Relaxed structures from a DFT study of an O vacancy near the interface of amorphous Al2O3 on amorphous InGaZn4O7

They can include metastable forms and reference structures, such as a clean host or a free molecule. Learned potentials proposed many of the starting structures, and made any amorphous part.

A periodic cell (Al104Ga22In22O309Zn88, charge +1, net moment 1 μB), relaxed in HSE06:
545
Lattice="11 11 0 -11 11 0 0 0 25.5228" pbc="T T T"
Zn 3.574 4.393 0.04
Al -7.37 12.345 0.01
Al 3.616 12.336 0.036
Zn 3.57 15.38 0.03
Zn 0.556 1.335 0.127
O -5.467 14.893 0.145
O -2.434 7.739 0.161
Zn 0.57 12.343 0.164
O 5.511 14.874 0.157
O -2.436 18.76 0.153
Al -0.304 4.586 0.333
Al -0.316 15.588 0.324
Zn 2.25 17.953 0.334
Zn 2.224 6.96 0.384
Zn -0.48 7.905 0.433
Zn -5.898 8.616 0.356
Zn 5.08 8.647 0.352
Zn -0.483 18.901 0.431
Ga -4.341 11.473 0.48
Ga 6.641 11.496 0.491
O -3.991 9.706 0.554
O 7.001 9.729 0.56
In -3.429 16.823 0.644
In -3.426 5.811 0.659
O -7.789 8.831 0.748
O 3.196 8.828 0.782
O 2.99 5.59 1.445
O -4.978 7.185 1.414
O 6.002 7.214 1.379
Zn -2.343 13.253 1.395
Zn 8.614 13.302 1.393
O 3.004 16.607 1.411
O 3.962 12.842 1.694
O -7.035 12.863 1.671
O -0.565 1.542 1.77
O -0.534 12.541 1.816
O -3.24 3.988 2.042
O -3.179 14.929 2.031
O -0.125 4.462 2.119
O 0.882 7.576 2.115
In -3.237 8.436 2.094
In 7.744 8.433 2.088
O -4.109 12.325 2.087
O 6.87 12.361 2.094
O -0.121 15.473 2.105
O 0.88 18.591 2.103
In -5.213 14.177 2.195
Zn 4.467 6.544 2.345
In 5.715 14.189 2.256
Zn 4.471 17.506 2.369
O -2.409 17.542 2.509
Zn 1.361 5.682 2.613
O -2.315 6.588 2.568
Zn -8.608 8.887 2.574
Zn 2.378 8.868 2.632
Zn 1.377 16.688 2.56
Zn 10.692 10.874 2.706
Zn -0.256 10.879 2.771
O -1.438 9.349 2.907
O -1.45 20.32 2.914
O -9.316 10.677 2.985
Ga -7.926 11.95 3.021
Zn 0.337 2.758 3.124
O 1.7 10.657 3.058
Ga 3.07 11.945 3.055
Zn 0.352 13.787 3.15
O -6.022 15.897 3.221
O 4.858 15.859 3.308
In -2.051 4.802 3.623
Zn -0.517 7.665 3.554
O -7.197 7.907 3.599
O 3.805 7.881 3.647
O -4.03 9.571 3.607
O 6.973 9.567 3.613
In -2.045 15.809 3.607
Zn -0.463 18.711 3.562
O 2.19 2.425 3.803
O -6.592 11.004 3.827
Zn -4.683 11.617 3.834
Zn 6.304 11.637 3.842
O 2.189 13.427 3.802
O 4.406 10.998 3.863
O -5.464 13.557 4.296
In 3.571 3.845 4.438
Zn -5.686 8.911 4.417
Zn 5.311 8.926 4.428
O 5.543 13.535 4.351
O 1.969 16.454 4.44
O 1.99 5.377 4.484
O -0.863 3.278 4.627
Ga -2.333 9.991 4.551
Ga 8.654 10 4.56
O 10.28 11.149 4.71
O -0.768 14.402 4.673
In 3.443 14.836 4.652
Zn -5.244 5.685 4.827
O -0.702 11.137 4.77
Zn -5.197 16.719 4.8
O 0.94 8.333 4.887
O 0.946 19.407 4.892
O -0.985 6.215 5.027
Zn -9.94 10.373 5.025
O -1.037 17.319 4.98
Zn 2.618 7.251 5.108
Zn 2.617 18.3 5.05
Zn 1.037 10.284 5.151
O -3.413 4.998 5.268
O -3.3 11.399 5.321
O 7.687 11.427 5.304
O -3.394 15.994 5.263
O -4.657 7.348 5.518
O 6.389 7.357 5.542
O -2.034 8.562 5.673
Zn -6.744 11.438 5.721
In 0.388 15.838 5.726
Zn -1.581 1.592 5.798
In 0.382 4.709 5.779
Zn 4.245 11.413 5.759
O -2.045 19.644 5.774
Ga -2.88 6.84 5.866
Zn -1.562 12.507 5.929
Ga -2.831 17.863 5.876
O 4.618 4.641 6.012
O -8.628 11.23 6.14
In -4.532 14.208 6.133
O 4.658 15.605 6.104
O -5.893 9.713 6.175
O 5.157 9.73 6.19
O 2.387 11.167 6.237
In 6.447 14.2 6.168
In -0.257 7.855 6.601
In -0.228 18.991 6.618
O 1.796 14.562 6.666
O 3.244 18.714 6.822
O 3.253 7.704 6.88
Zn -4.336 10.766 6.883
Zn 6.679 10.83 6.89
O -5.529 12.414 6.936
Zn 1.52 1.732 6.978
O 5.358 12.455 7.029
Zn 1.503 12.635 7.034
O 8.159 13.364 7.119
O -2.772 13.473 7.11
Zn -5.708 8.09 7.191
Zn 5.309 8.117 7.199
O 0.624 6.104 7.449
Zn -8.265 9.581 7.371
O 0.564 17.171 7.395
Zn 2.696 9.54 7.494
O -0.26 1.51 7.559
O 0.696 9.373 7.573
O -0.304 12.432 7.619
O -2.261 6.921 7.677
O -2.233 17.918 7.711
O 0.763 20.426 7.655
Zn 4.719 5.143 7.883
Zn 4.751 16.093 7.997
O -8.131 13.43 8.105
O -4.729 15.045 8.127
O 6.357 15.055 8.191
Zn 2.34 17.764 8.214
Zn 2.34 6.745 8.285
Zn -1.372 2.812 8.447
O -5.34 6.748 8.494
O 5.658 6.78 8.513
O -4.189 9.701 8.48
O 6.838 9.753 8.477
Zn -6.734 12.149 8.475
Zn -1.29 13.857 8.546
Ga 1.979 14.824 8.516
Zn 4.21 12.152 8.575
Zn 0.019 10.796 8.674
Zn -3.989 13.354 8.73
Zn 0.094 21.903 8.672
Zn -3.545 5.616 8.784
O -7.174 10.301 8.821
Zn 6.952 13.315 8.786
Zn -3.672 16.639 8.774
O 3.825 10.271 8.917
O 2.547 13.109 8.906
Zn -0.749 16.73 8.94
Zn -0.487 5.589 9.036
In -2.652 8.499 9.091
In 8.358 8.542 9.095
O 3.144 16.099 9.093
O 3.305 5.235 9.209
Ga 2.451 3.637 9.342
O -2.024 4.435 9.321
O -2.223 15.477 9.344
O 0.397 15.023 9.404
O 0.719 3.997 9.671
O 9.562 10.143 9.704
O -1.51 10.105 9.757
O 2.404 18.692 9.849
O 2.403 7.698 9.935
O -5.325 12.423 9.854
O 5.653 12.404 9.941
Zn -5.269 10.252 10.112
Zn 5.725 10.265 10.095
O -2.462 13.049 10.07
O 8.552 13.038 10.058
O -0.502 7.057 10.307
O 1.172 10.957 10.274
O -9.739 11.093 10.304
O -0.514 18.11 10.28
O -3.409 7.058 10.373
Zn -5.42 7.224 10.36
Zn 5.594 7.316 10.384
O -3.422 18.133 10.389
In -8.108 9.592 10.57
In 2.858 9.616 10.7
Ga -2.449 11.383 10.839
Ga 8.585 11.378 10.814
In 2.137 12.694 10.99
O -7.517 14.151 11.005
Ga -2.541 3.664 11.096
Ga 1.095 7.292 11.127
Ga -2.628 14.68 11.09
Ga 1.128 18.259 11.06
Zn 3.48 5.399 11.233
O -6.201 8.792 11.169
O 4.791 8.86 11.235
Zn 3.476 16.104 11.22
Ga -5.7 13.493 11.27
O 6.639 14.894 11.332
O 7.193 10.418 11.383
Ga 5.414 13.488 11.397
O -4.473 14.887 11.365
Zn 0.385 15.414 11.37
Zn -0.221 20.934 11.359
Zn 0.405 4.448 11.546
Zn -0.21 9.999 11.45
O -3.873 10.494 11.462
O 3.709 14.185 11.506
In -8.918 12.509 11.593
Zn -2.005 6.963 11.73
O -7.264 11.218 11.669
Zn -1.998 17.962 11.706
O 3.467 11.314 11.832
O -1.435 15.924 11.841
O -1.435 4.936 11.902
O -6.033 6.125 11.932
O 5.014 6.199 11.992
O 1.23 19.844 11.993
O 1.745 5.817 12.144
O 1.201 8.835 12.097
O 1.717 16.768 12.052
O 9.816 11.4 12.168
O -1.218 11.457 12.185
O 0.721 13.678 12.158
O 0.583 2.694 12.292
O -1.591 8.656 12.678
O -1.583 19.644 12.658
Zn -4.511 5.282 12.779
Zn -4.513 16.282 12.817
O -2.583 2.602 12.898
Zn -6.255 7.843 12.932
O -2.571 13.652 12.887
Zn 4.784 7.931 12.997
Zn 7.784 9.64 13.033
Zn -3.248 9.603 13.053
O 5.611 12.647 13.136
O -5.48 12.772 13.113
Ga -0.824 13.008 13.134
Ga -0.903 1.926 13.185
Al -6.827 11.503 13.323
Al 4.109 11.551 13.424
O -3.026 6.275 13.632
O -3 17.236 13.634
O -8.079 12.669 13.653
Zn 0.051 19.586 13.663
Zn 0.015 8.57 13.75
Zn -1.315 16.306 13.784
Zn -1.379 5.317 13.864
O 3.073 7.542 13.928
O 3.024 18.567 13.868
Al 2.03 17.092 14.038
Al 2.059 6.089 14.092
O -4.692 8.365 14.114
O 6.401 8.404 14.1
Ga -3.896 13.44 14.119
Ga 7.089 13.405 14.147
Zn 1.562 13.704 14.149
Zn -6.743 14.21 14.095
Zn 4.304 14.267 14.08
O 2.725 15.445 14.239
O 0.245 17.682 14.223
Zn 1.411 2.797 14.276
O 2.707 4.412 14.255
O 0.275 6.669 14.321
O 4.252 10.007 14.348
O 3.178 12.673 14.296
O 6.185 15.07 14.349
O -6.794 10.066 14.363
O 0.185 12.268 14.427
O -0.485 14.747 14.407
O -4.832 15.065 14.412
O 0.109 1.266 14.506
O -0.529 3.782 14.501
O -3.833 10.695 14.619
O 7.234 10.719 14.611
O 1.237 20.656 14.812
Al -8.146 8.946 14.943
O 1.255 9.651 14.864
Al -3.374 18.384 14.948
Al -3.469 7.348 14.996
Al 2.877 8.948 14.967
Al -5.229 9.78 15.282
Al 5.825 9.819 15.266
Al -10.657 10.983 15.59
Al 0.366 11.023 15.568
O -3.212 12.912 15.773
O 7.794 12.922 15.8
O -1.888 18.811 15.837
O -2 7.859 15.851
O -1.293 10.435 15.955
O 9.693 10.418 15.994
Al -2.881 11.197 15.99
Al 8.128 11.218 16.017
O -6.77 13.912 16.012
Al -4.953 15.93 16.024
O 4.341 16.696 16.017
O 1.841 17.049 15.988
O 4.391 5.506 16.075
O 1.919 5.999 16.062
Al 0.274 6.681 16.136
Al -0.227 14.798 16.12
Al 2.964 15.446 16.148
Al 5.894 15.784 16.069
Al 0.2 17.754 16.05
Al -0.295 3.788 16.208
Al 2.982 4.309 16.198
O -4.209 6.385 16.243
O 4.584 14.255 16.163
O -4.235 17.523 16.181
O 1.433 3.238 16.319
O 1.494 14.271 16.263
O 3.208 8.421 16.599
O -7.817 8.455 16.587
O -5.711 11.13 16.595
O 5.339 11.192 16.568
O -0.835 16.446 16.626
O -0.867 5.449 16.687
O -4.625 8.904 16.706
O 6.452 8.98 16.711
O -3.602 4.174 17.004
Al -1.265 8.968 16.961
O -3.548 15.243 16.954
Al -1.269 19.965 16.995
O 0.345 8.197 17.077
O -10.065 11.504 17.075
O 0.876 11.571 17.077
Al 4.829 12.804 17.124
O 0.347 19.229 17.074
Al -6.237 12.724 17.155
O -1.185 2.856 17.318
O -1.173 13.934 17.258
Al 3.489 6.41 17.41
Al 3.492 17.489 17.409
Al 1.616 13.016 17.54
Al -3.052 13.58 17.506
Al 1.583 1.974 17.606
Al -2.459 5.382 17.588
Al 7.934 13.54 17.576
Al -2.345 16.366 17.608
O -3.28 11.026 17.728
Al -4.597 7.457 17.798
Al 6.422 7.503 17.789
Al 1.951 8.643 17.84
O 7.741 11.09 17.763
Al 1.936 19.676 17.838
O 3.278 12.538 17.946
O 3.052 15.732 17.933
O 3.081 4.652 17.976
Al -4.918 10.24 17.995
Al 6.095 10.289 17.997
O -7.757 12.514 18.042
O -4.889 13.433 18.132
O 6.145 13.363 18.222
O -5.996 6.561 18.439
O 5.021 6.572 18.411
O -3.211 17.605 18.531
O -3.244 6.61 18.591
O 2.416 7.166 18.619
O 2.408 18.207 18.623
O -1.521 9.439 18.659
O -1.536 20.448 18.682
O 2.227 10.037 18.836
O -8.773 10.025 18.887
O 1.081 13.952 18.93
O 1.054 2.933 18.979
O -1.851 4.59 19.137
O -5.044 8.821 19.079
O 5.966 8.838 19.065
O -2.241 12.916 19.071
Al -0.81 14.072 19.118
Al -0.84 3.083 19.168
Al -2.064 11.15 19.227
O 8.747 12.928 19.174
O -1.821 15.59 19.154
O -5.886 11.166 19.335
O 5.091 11.153 19.339
Al 8.933 11.165 19.273
Al -7.659 11.316 19.317
Al 3.33 11.347 19.256
Al 2.499 4.165 19.544
Al 2.504 15.193 19.492
Al -5.279 14.111 19.705
Al 5.727 14.106 19.742
O -4.561 15.706 20.038
O -4.564 4.698 20.071
O 1.122 5.299 20.078
Al -5.822 5.935 20.078
Al 5.175 5.945 20.057
O 0.728 8.415 20.132
Al -1 8.511 20.055
O -7.058 14.097 20.142
O 3.93 14.108 20.111
O 1.128 16.297 20.074
Al -1.008 19.525 20.077
Al -2.843 5.642 20.177
O -0.332 11.26 20.247
Al -2.851 16.648 20.166
O 0.715 19.411 20.17
Al 2.019 6.957 20.331
O 10.674 11.264 20.277
Al 2.018 17.962 20.333
Al 1.175 10.149 20.411
O -1.672 7.005 20.467
Al -9.825 10.141 20.456
O -3.233 10.802 20.549
O -1.715 18.03 20.463
O 3.564 5.574 20.631
Al -5.962 8.635 20.576
Al 5.035 8.65 20.562
O 7.746 10.795 20.572
O 3.56 16.576 20.635
O -8.558 11.411 20.83
O 2.436 11.424 20.787
Al -4.872 11.349 20.884
Al 6.103 11.353 20.89
O -0.47 14.018 20.948
O -0.493 3.045 20.994
O -7.689 8.326 20.978
O 3.309 8.329 20.968
O -5.064 13.082 21.129
O -5.147 7.153 21.189
O 5.856 7.162 21.168
O 5.892 13.077 21.164
Al 0.547 4.387 21.44
Al 0.566 15.355 21.421
O -1.472 9.188 21.642
O -5.706 9.986 21.65
Al -0.255 1.434 21.691
O 5.283 9.986 21.658
Al -0.247 12.416 21.668
O -1.473 20.201 21.661
Al -6.696 13.618 21.858
Al 4.238 13.632 21.853
O 2.163 3.785 22.038
O -2.632 5.56 22.033
O 2.183 14.756 22.042
O -2.635 16.561 22.025
O 1.833 6.644 22.137
O 1.834 17.635 22.137
Al -1.962 7.303 22.19
Al -2.582 10.483 22.218
Al 8.403 10.486 22.239
Al -1.98 18.308 22.193
O -10.059 10.083 22.386
O 0.937 10.083 22.35
Al 3.281 5.334 22.502
O -1.759 12.12 22.518
O 9.232 12.125 22.534
Al 3.277 16.332 22.506
Al -8.649 11.323 22.611
Al 2.343 11.315 22.579
Al -8.02 8.058 22.743
Al 2.977 8.062 22.742
O -7.023 12.143 22.777
O 3.948 12.145 22.772
O -6.283 15.079 22.814
O 4.701 15.078 22.823
O 1.066 12.614 22.936
O 1.071 1.624 22.95
O -0.224 4.845 22.975
O -3.365 7.93 23
O 7.623 7.954 22.994
O -4.162 11.327 22.959
O 6.828 11.327 22.981
O -0.219 15.821 22.951
O 4.216 6.823 23.142
Al -5.022 7.208 23.078
Al 5.973 7.223 23.068
O -6.788 6.818 23.16
Al -2.049 4.593 23.346
O -0.558 7.501 23.274
Al -2.043 15.59 23.332
O -0.57 18.493 23.271
Al -0.382 9.31 23.369
Al -5.931 10.55 23.377
Al 5.056 10.559 23.382
O -3.438 14.38 23.387
O 7.553 14.388 23.394
Al -0.391 20.309 23.381
O -7.736 9.835 23.474
O 3.246 9.84 23.479
Al -3.097 12.66 23.529
Al 7.888 12.667 23.536
Al 0.811 17.356 23.643
Al 0.823 6.364 23.658
Al 1.658 3.281 23.766
Al 1.641 14.265 23.767
O -2.038 9.943 23.887
O 8.96 9.95 23.903
Al -4.947 15.225 23.984
Al 6.037 15.215 23.997
O 2.288 5.097 24.087
O -5.243 8.86 24.073
O 5.745 8.87 24.075
O 2.273 16.087 24.083
O -4.464 5.874 24.212
O 1.949 7.858 24.224
O -4.458 16.885 24.194
O 1.931 18.867 24.205
Al -3.292 8.873 24.542
Al 7.694 8.891 24.549
O -7.97 13.742 24.747
O 2.997 13.725 24.77
Al -8.879 9.562 24.987
Al 2.12 9.558 25.005
O 0.408 3.177 25.087
O -1.92 4.732 25.128
O 0.3 9.529 25.079
O -5.941 11.4 25.069
O 5.042 11.403 25.075
O 0.378 14.166 25.079
O -1.923 15.752 25.106
O 0.299 20.534 25.092
O -2.982 12.458 25.249
O 8.001 12.478 25.256
O 0.346 6.156 25.425
O 0.346 17.155 25.415
O -8.815 11.319 25.452
O 2.177 11.306 25.503
